Relaxed structures: Si0.03125Ge0.96875/Si0.875Sn0.125 on Si0.5Ge0.5(001)

Each layer is strained to the substrate's lattice, and an alloy is one quasirandom cell.

A superlattice of the two layers (Ge46Si45Sn5), relaxed in r2SCAN:
96
Lattice="7.8362 0 0 0 7.8362 0 0 0 33.9019" pbc="T T T"
Si 7.821 0.006 0.646
Ge 7.825 3.916 0.633
Ge 3.924 4.047 0.727
Ge 3.929 7.718 0.741
Ge 1.935 3.941 2.112
Ge 5.898 3.947 2.129
Ge 1.909 7.818 2.093
Ge 5.924 7.813 2.117
Ge 1.958 1.958 3.526
Ge 5.875 1.959 3.535
Ge 1.919 5.883 3.571
Ge 5.914 5.882 3.59
Ge 0.001 1.961 4.98
Ge 3.915 1.957 4.98
Ge 0.003 5.878 5.049
Ge 3.913 5.882 4.98
Ge 0.001 0.017 6.448
Ge 3.916 0.001 6.429
Ge 0.002 3.903 6.448
Ge 3.916 3.919 6.429
Ge 1.963 0.005 7.879
Ge 5.873 0.005 7.877
Ge 1.959 3.913 7.884
Ge 5.877 3.913 7.882
Ge 1.958 1.956 9.324
Ge 5.879 1.955 9.326
Ge 1.955 5.88 9.318
Ge 5.882 5.88 9.319
Ge 0.002 1.931 10.776
Ge 3.917 1.958 10.752
Ge 0.002 5.901 10.776
Ge 3.917 5.874 10.754
Ge 3.915 0.002 12.186
Ge 0.003 3.915 12.197
Ge 3.917 3.911 12.192
Si 0.004 7.835 12.189
Ge 1.935 0 13.608
Ge 5.903 0.003 13.591
Ge 1.964 3.91 13.64
Ge 5.875 3.908 13.63
Ge 5.869 5.886 15.034
Ge 1.954 1.946 15.078
Ge 5.886 1.942 15.063
Ge 1.968 5.881 15.058
Ge 3.928 1.941 16.514
Ge 7.83 1.947 16.531
Ge 3.932 5.885 16.51
Ge 7.824 5.878 16.46
Si 3.94 3.914 17.887
Si 7.82 3.95 17.861
Si 3.929 7.83 17.923
Si 7.832 7.791 17.886
Si 1.946 3.944 19.164
Si 5.897 3.931 19.249
Si 1.945 7.797 19.227
Si 5.9 7.809 19.26
Si 1.844 1.983 20.443
Si 5.999 1.954 20.558
Si 1.973 5.835 20.592
Si 5.87 5.868 20.649
Si 0.062 1.977 21.948
Si 0.031 5.848 21.943
Sn 3.866 1.974 21.955
Si 3.893 5.838 22.011
Si 0.145 7.818 23.234
Si 0.036 3.929 23.342
Si 3.766 7.725 23.385
Si 3.901 4 23.493
Sn 5.916 0.066 24.697
Si 5.928 3.868 24.704
Si 1.924 3.953 24.81
Si 1.907 7.791 24.802
Si 1.847 1.958 26.092
Si 6.006 2.089 26.19
Si 1.931 5.871 26.238
Sn 5.878 5.774 26.358
Si 0.036 1.993 27.609
Sn 3.899 1.988 27.616
Si 0.141 5.868 27.73
Si 3.76 5.86 27.753
Si 0.026 0.011 28.985
Si 0.057 3.927 29.032
Si 3.889 7.756 29.121
Si 3.862 4.009 29.179
Si 1.914 0 30.425
Si 5.924 3.962 30.383
Si 5.917 7.802 30.365
Si 1.909 3.929 30.491
Si 1.837 1.946 31.746
Si 5.994 1.957 31.653
Si 1.921 5.9 31.823
Si 5.912 5.889 31.792
Sn 3.939 1.958 33.146
Si 3.923 5.891 33.126
Si 7.81 1.93 33.152
Si 7.827 5.912 33.189
